Relaxed surfaces of Sc3V6C8 (P31m)

Miller indices refer to the conventional cell with roughly a = 5.2 Å, c = 7.5 Å. A slab's termination, or an adsorbate's site, needn't be the most stable one. Unless it was free, the lattice is the bulk crystal's, which may come from another functional.

A (2-1-12) slab (40 C, 15 Sc and 30 V atoms), relaxed in r2SCAN with the first 17 atoms held:
85
Lattice="9.0978 0 0 0 9.1526 0 0 0 23.8575" pbc="T T F"
V 0 0.188 11.752
C 1.516 1.566 11.89
C 7.581 1.566 11.89
V 2.861 0.018 11.995
V 6.237 0.018 11.995
Sc 3.001 3.299 12.013
Sc 6.096 3.299 12.013
V 3.033 6.328 12.02
V 6.065 6.328 12.02
C 1.495 7.843 12.028
C 7.603 7.843 12.028
C 4.549 7.864 11.997
Sc 0 3.268 12.057
C 1.534 4.908 12.106
C 4.549 4.925 12.081
C 7.564 4.908 12.106
V 0 6.426 12.088
C 1.528 4.502 7.545
C 7.569 4.502 7.545
Sc 0 6.329 7.616
Sc 2.994 6.408 7.636
Sc 6.103 6.408 7.636
C 1.484 1.678 7.75
C 7.614 1.678 7.75
V 0 3.203 7.707
C 1.532 7.991 7.74
C 4.549 8.009 7.675
C 7.566 7.991 7.74
C 4.549 1.749 7.752
V 3.033 0.193 7.931
V 6.065 0.193 7.931
V 2.824 3.005 7.851
V 6.274 3.005 7.851
V 0 0.287 7.953
V 4.549 1.677 9.721
C 3.01 3.092 9.754
C 6.088 3.092 9.754
Sc 1.533 4.849 9.847
Sc 7.564 4.849 9.847
C 0 0.223 9.853
C 3.049 0.186 9.902
C 6.049 0.186 9.902
V 1.652 1.535 9.91
V 7.446 1.535 9.91
Sc 4.549 4.804 9.875
C 3.026 6.435 9.892
C 6.072 6.435 9.892
C 0 6.452 9.869
V 1.513 7.828 9.869
V 7.585 7.828 9.869
V 4.549 7.909 9.956
V 4.549 7.835 13.916
C 3.028 0.056 14.103
C 6.07 0.056 14.103
Sc 1.541 1.73 14.149
Sc 7.557 1.73 14.149
V 1.503 4.866 14.107
V 4.549 4.91 14.14
V 7.594 4.866 14.107
C 3.038 6.329 14.148
C 6.06 6.329 14.148
C 0 6.377 14.133
V 1.65 7.696 14.146
V 7.448 7.696 14.146
Sc 4.549 1.708 14.18
C 0 3.385 14.245
C 3.027 3.386 14.248
C 6.07 3.386 14.248
V 0 6.325 16.039
V 2.892 6.153 16.1
V 6.206 6.153 16.1
V 0 3.366 16.152
V 3.049 3.37 16.166
V 6.049 3.37 16.166
C 1.521 4.83 16.266
C 7.577 4.83 16.266
C 4.549 4.905 16.342
C 1.551 7.663 16.279
C 7.546 7.663 16.279
Sc 2.987 0.31 16.384
Sc 6.11 0.31 16.384
C 1.509 1.94 16.426
C 7.589 1.94 16.426
C 4.549 1.958 16.408
Sc 0 0.268 16.598

A (2-1-11) slab (40 C, 15 Sc and 30 V atoms), relaxed in r2SCAN with the first 31 atoms held:
85
Lattice="9.0978 0 0 4.5489 7.9421 0 0 0 27.2928" pbc="T T F"
C 4.549 7.696 11.682
C 7.564 7.686 11.71
C 10.632 7.686 11.71
Sc 6.096 6.111 12.057
Sc 9.098 6.093 12.107
Sc 12.099 6.111 12.057
C 7.581 4.41 12.407
C 10.614 4.41 12.407
V 9.098 3.047 12.647
V 2.861 2.948 12.928
V 6.237 2.948 12.928
C 1.495 1.679 13.319
C 4.549 1.692 13.284
C 7.603 1.679 13.319
V 3.033 0.219 13.722
V 6.065 0.219 13.722
V 9.098 0.331 13.761
C 6.083 6.817 14.189
C 9.098 6.827 14.16
C 12.113 6.817 14.189
Sc 7.55 5.243 14.535
Sc 10.645 5.243 14.535
Sc 4.549 5.225 14.586
C 3.033 3.542 14.886
C 6.065 3.542 14.886
V 4.549 2.178 15.126
V 1.688 2.08 15.406
V 7.41 2.08 15.406
C 3.054 0.811 15.797
C 6.044 0.811 15.797
C 9.098 0.823 15.762
C 10.539 5.715 7.521
V 6.124 4.541 8.139
V 9.256 4.551 8.093
V 2.847 4.612 8.151
C 10.61 3.265 8.423
C 4.583 3.42 8.375
C 7.578 3.371 8.353
V 3.05 1.992 9.023
V 6.076 1.967 9.021
V 9.085 2.014 9.023
C 4.561 0.694 9.147
C 1.535 0.652 9.202
C 7.569 0.684 9.196
Sc 10.637 7.018 9.4
Sc 4.547 7.014 9.53
Sc 7.584 7.057 9.495
C 6.102 5.32 9.87
C 12.123 5.302 9.929
V 4.536 3.924 10.327
V 7.44 3.841 10.506
V 10.759 3.828 10.53
C 9.095 2.557 10.839
C 3.06 2.533 10.9
C 6.048 2.539 10.898
V 1.518 1.066 11.285
V 7.573 1.068 11.296
V 4.56 1.18 11.343
V 6.072 7.315 16.14
V 12.124 7.316 16.14
V 9.098 7.374 16.135
C 7.565 5.942 16.663
C 10.63 5.942 16.662
C 4.549 5.962 16.655
Sc 9.098 4.289 17.04
Sc 3.05 4.257 17.052
Sc 6.047 4.257 17.051
C 7.579 2.686 17.48
C 10.615 2.688 17.481
V 9.098 1.299 17.619
V 3.079 1.249 17.703
V 6.018 1.249 17.703
C 4.549 2.682 17.81
C 9.098 7.857 18.235
C 6.078 7.897 18.259
C 12.118 7.898 18.259
V 7.576 6.5 18.48
V 10.619 6.5 18.48
V 4.549 6.556 18.472
C 9.097 5.147 19.15
C 3.014 5.213 19.202
C 6.083 5.213 19.202
Sc 7.58 3.703 19.553
Sc 10.615 3.704 19.554
Sc 4.549 3.862 19.731
